Relaxed structures from a DFT study of F on O's site next to a vacancy of Si in Si2N2O (Cmc21)

They can include metastable forms, forms that only their symmetry keeps from distorting, and reference structures, such as a clean host or a free molecule. Many lattices were held, and may come from another functional. Learned potentials proposed many of the starting structures, and made any amorphous part.

A supercell with the defect (1 F, 32 N, 15 O and 31 Si atoms, charge -3), relaxed in r2SCAN:
79
Lattice="8.8847 5.501 0 4.4423 -8.2515 4.8559 4.4423 2.7505 -9.7118" pbc="T T T"
N 10.582 4.876 -8.945
Si 10.432 4.655 -7.355
Si 7.33 -0.799 -7.253
Si 6.01 1.938 -7.275
O 4.437 1.596 -7.059
O 8.866 4.32 -6.87
N 15.267 3.449 -6.552
N 6.331 3.475 -6.552
N 6.936 0.707 -6.513
N 10.86 0.661 -6.512
N 11.365 3.419 -6.542
N 10.841 6.165 -6.501
Si 6.027 -1.932 -4.868
Si 11.768 -1.874 -4.873
Si 10.439 0.826 -4.871
Si 16.214 0.816 -4.857
Si 5.966 3.591 -4.863
Si 11.747 3.557 -4.895
Si 10.479 6.306 -4.851
Si 7.284 0.832 -4.796
O 13.292 -1.376 -4.731
O 8.914 -4.337 -4.613
O 8.871 1.191 -4.636
O 13.327 3.878 -4.62
N 6.993 -0.741 -4.155
N 6.386 -3.45 -4.118
N 11.44 -3.409 -4.097
N 10.791 -0.68 -4.092
N 15.835 -0.681 -4.118
N 6.312 2.092 -4.141
N 11.365 2.064 -4.095
N 10.845 4.801 -4.089
Si 6.021 -3.566 -2.433
Si 11.785 -3.567 -2.407
Si 16.173 -0.859 -2.447
Si 7.328 -0.776 -2.405
Si 10.424 -0.841 -2.421
Si 6.093 1.891 -2.386
Si 11.747 1.918 -2.434
Si 10.466 4.669 -2.422
O 8.895 -1.282 -2.208
O 4.469 1.614 -2.162
O 13.32 1.58 -2.207
O 8.887 4.363 -2.201
N 7.112 0.74 -1.899
N 6.923 -4.841 -1.686
N 6.379 -2.072 -1.699
N 11.417 -2.041 -1.672
N 1.972 0.674 -1.665
N 10.817 0.681 -1.661
N 11.382 3.423 -1.66
N 6.349 3.476 -1.695
Si 7.269 -4.685 -0.005
Si 2.93 -1.904 0.005
Si 6.094 -1.886 0.011
Si 11.767 -1.923 0.005
Si 1.612 0.845 0.01
Si 10.522 0.846 0.02
Si 5.968 3.544 0.008
O 8.837 -4.294 0.227
O 4.48 -1.552 0.212
O 13.342 -1.604 0.28
F 9.039 1.272 0.344
N 6.263 -3.518 0.721
N 11.367 -3.424 0.746
N 7.099 -0.861 0.749
N 6.972 -6.212 0.759
N 1.969 -0.675 0.762
N 10.836 -0.676 0.759
N 11.477 2.076 0.762
Si 7.331 -0.827 2.344
Si 7.356 -6.33 2.435
Si 6.012 -3.569 2.416
Si 11.736 -3.582 2.431
Si 10.449 -0.821 2.44
O 4.443 -3.89 2.749
O 8.909 -1.133 2.784
N 6.91 -4.837 3.178
N 11.431 -2.042 3.168

A supercell with the defect (1 F, 32 N, 15 O and 31 Si atoms, charge -3), relaxed in HSE06:
79
Lattice="8.8847 5.501 0 4.4423 -8.2515 4.8559 4.4423 2.7505 -9.7118" pbc="T T T"
N 10.604 4.885 -8.936
Si 10.437 4.66 -7.351
Si 6.012 1.94 -7.273
Si 7.328 -0.796 -7.25
O 4.437 1.614 -7.07
O 8.866 4.339 -6.881
N 6.924 0.704 -6.506
N 10.872 0.657 -6.504
N 11.354 3.415 -6.535
N 15.278 3.445 -6.548
N 6.342 3.472 -6.548
N 10.854 6.162 -6.494
Si 6.027 -1.936 -4.868
Si 11.766 -1.876 -4.871
Si 10.441 0.823 -4.867
Si 16.213 0.815 -4.857
Si 5.968 3.591 -4.863
Si 11.745 3.555 -4.891
Si 7.282 0.829 -4.792
Si 10.482 6.304 -4.849
O 13.292 -1.396 -4.739
O 8.915 -4.353 -4.622
O 8.871 1.172 -4.643
O 13.327 3.86 -4.628
N 6.983 -0.741 -4.153
N 6.397 -3.448 -4.115
N 11.43 -3.406 -4.093
N 10.803 -0.676 -4.086
N 15.824 -0.675 -4.115
N 6.322 2.097 -4.139
N 11.353 2.068 -4.089
N 10.858 4.805 -4.082
Si 6.023 -3.565 -2.432
Si 11.783 -3.565 -2.407
Si 16.17 -0.858 -2.447
Si 7.326 -0.777 -2.407
Si 10.428 -0.84 -2.419
Si 6.092 1.896 -2.389
Si 11.746 1.921 -2.432
Si 10.467 4.671 -2.42
O 8.897 -1.265 -2.219
O 4.467 1.636 -2.173
O 13.32 1.599 -2.218
O 8.887 4.381 -2.214
N 7.097 0.735 -1.905
N 6.911 -4.845 -1.682
N 6.392 -2.078 -1.694
N 11.407 -2.045 -1.667
N 1.983 0.671 -1.659
N 10.832 0.676 -1.656
N 11.368 3.419 -1.654
N 6.36 3.474 -1.691
Si 7.267 -4.687 -0.005
Si 2.926 -1.906 0.006
Si 6.094 -1.89 0.012
Si 11.767 -1.926 0.006
Si 1.614 0.843 0.013
Si 10.533 0.843 0.022
Si 5.973 3.544 0.009
O 8.837 -4.31 0.215
O 4.477 -1.572 0.197
O 13.343 -1.622 0.271
F 9.047 1.249 0.333
N 6.275 -3.515 0.726
N 6.961 -6.208 0.765
N 11.356 -3.421 0.75
N 7.075 -0.854 0.759
N 1.979 -0.671 0.767
N 10.852 -0.674 0.764
N 11.468 2.08 0.768
Si 7.326 -0.825 2.348
Si 7.352 -6.327 2.437
Si 6.015 -3.566 2.419
Si 11.734 -3.579 2.432
Si 10.452 -0.82 2.44
O 4.444 -3.871 2.739
O 8.909 -1.117 2.769
N 6.897 -4.84 3.184
N 11.421 -2.044 3.172

A supercell with the defect (1 F, 32 N, 15 O and 31 Si atoms, charge -3), relaxed in PBEsol:
79
Lattice="8.8847 5.501 0 4.4423 -8.2515 4.8559 4.4423 2.7505 -9.7118" pbc="T T T"
Si 10.428 4.648 -7.366
Si 7.331 -0.803 -7.251
Si 6.009 1.934 -7.271
O 4.438 1.565 -7.039
O 8.868 4.291 -6.856
N 11.378 3.419 -6.554
N 6.317 3.481 -6.559
N 15.246 3.451 -6.56
N 6.95 0.709 -6.51
N 10.841 0.666 -6.526
N 10.826 6.162 -6.513
Si 6.019 -1.931 -4.87
Si 11.774 -1.866 -4.875
Si 10.431 0.833 -4.876
Si 16.217 0.818 -4.86
Si 5.96 3.599 -4.865
Si 11.749 3.561 -4.899
Si 10.475 6.312 -4.855
Si 7.285 0.836 -4.783
O 13.294 -1.342 -4.711
O 8.913 -4.307 -4.594
O 8.87 1.228 -4.619
O 13.324 3.909 -4.601
N 7.009 -0.751 -4.16
N 11.453 -3.407 -4.105
N 10.773 -0.68 -4.101
N 15.851 -0.69 -4.128
N 15.251 2.044 -4.126
N 6.287 2.091 -4.145
N 11.378 2.062 -4.103
N 10.829 4.799 -4.096
Si 16.177 -0.865 -2.45
Si 6.011 -3.572 -2.435
Si 11.791 -3.569 -2.41
Si 7.335 -0.783 -2.406
Si 10.415 -0.847 -2.424
Si 6.095 1.886 -2.384
Si 11.746 1.911 -2.434
Si 10.461 4.664 -2.423
O 8.893 -1.329 -2.194
O 13.315 1.542 -2.187
O 8.885 4.331 -2.181
O 4.476 1.57 -2.138
N 7.162 0.755 -1.915
N 6.936 -4.839 -1.695
N 6.356 -2.066 -1.706
N 11.436 -2.034 -1.681
N 1.958 0.677 -1.671
N 10.791 0.684 -1.667
N 11.397 3.425 -1.664
N 6.326 3.481 -1.704
Si 7.273 -4.678 -0.008
Si 2.934 -1.899 0.007
Si 6.094 -1.88 0.011
Si 11.771 -1.913 0.002
Si 1.609 0.851 0.01
Si 10.502 0.855 0.021
Si 5.962 3.544 0.005
O 8.835 -4.252 0.243
O 4.482 -1.52 0.239
O 13.343 -1.569 0.299
F 9.018 1.296 0.361
N 6.242 -3.519 0.709
N 11.382 -3.425 0.738
N 7.13 -0.852 0.724
N 6.127 2.102 0.741
N 6.993 -6.215 0.751
N 1.956 -0.675 0.758
N 10.815 -0.677 0.751
N 11.483 2.075 0.758
Si 7.334 -0.832 2.334
Si 7.367 -6.337 2.434
Si 6.006 -3.575 2.411
Si 11.738 -3.585 2.429
Si 10.44 -0.828 2.438
O 4.442 -3.927 2.766
O 8.904 -1.165 2.806
N 6.93 -4.834 3.168
N 11.445 -2.038 3.16

A supercell with the defect (1 F, 32 N, 15 O and 31 Si atoms, charge -3), relaxed in RPBE:
79
Lattice="8.8847 5.501 0 4.4423 -8.2515 4.8559 4.4423 2.7505 -9.7118" pbc="T T T"
Si 10.42 4.64 -7.375
Si 7.338 -0.814 -7.253
Si 6.004 1.924 -7.272
O 4.439 1.513 -7.022
O 8.865 4.245 -6.852
N 11.399 3.422 -6.569
N 6.292 3.484 -6.565
N 15.219 3.456 -6.569
N 6.977 0.712 -6.52
N 10.812 0.668 -6.538
N 10.799 6.167 -6.522
Si 6.011 -1.921 -4.871
Si 11.78 -1.858 -4.874
Si 10.424 0.841 -4.879
Si 16.218 0.826 -4.86
Si 5.953 3.606 -4.863
Si 11.75 3.57 -4.906
Si 10.466 6.321 -4.857
Si 7.29 0.844 -4.784
O 13.294 -1.303 -4.687
O 8.908 -4.261 -4.578
O 8.87 1.278 -4.607
O 13.32 3.961 -4.59
N 7.029 -0.754 -4.168
N 6.262 2.084 -4.151
N 11.469 -3.411 -4.111
N 10.748 -0.684 -4.11
N 15.873 -0.697 -4.135
N 15.225 2.041 -4.134
N 11.401 2.058 -4.114
N 10.799 4.794 -4.106
Si 16.183 -0.872 -2.45
Si 6.005 -3.577 -2.435
Si 11.793 -3.578 -2.411
Si 10.405 -0.854 -2.425
Si 7.338 -0.785 -2.407
Si 6.094 1.872 -2.382
Si 11.752 1.902 -2.437
Si 10.454 4.654 -2.424
O 8.89 -1.368 -2.179
O 13.316 1.494 -2.172
O 8.883 4.279 -2.161
O 4.478 1.508 -2.123
N 7.193 0.762 -1.921
N 6.963 -4.833 -1.702
N 6.328 -2.057 -1.714
N 11.454 -2.029 -1.689
N 1.931 0.681 -1.68
N 10.764 0.691 -1.676
N 11.424 3.43 -1.673
N 6.301 3.48 -1.711
Si 7.278 -4.67 -0.007
Si 2.943 -1.89 0.007
Si 6.09 -1.871 0.013
Si 11.77 -1.902 0.002
Si 1.599 0.859 0.009
Si 10.49 0.869 0.018
Si 5.956 3.547 0.008
O 8.834 -4.209 0.264
O 4.483 -1.466 0.262
O 13.338 -1.519 0.313
F 9.018 1.37 0.371
N 7.016 -6.22 0.742
N 6.215 -3.526 0.701
N 11.402 -3.428 0.732
N 7.165 -0.865 0.71
N 1.931 -0.68 0.749
N 10.781 -0.677 0.742
N 6.102 2.09 0.727
N 11.513 2.068 0.748
Si 7.339 -0.845 2.327
Si 7.376 -6.35 2.433
Si 6 -3.589 2.41
Si 11.74 -3.596 2.43
Si 10.431 -0.836 2.437
O 4.442 -3.985 2.782
O 8.902 -1.214 2.822
N 6.961 -4.831 3.159
N 11.466 -2.035 3.151
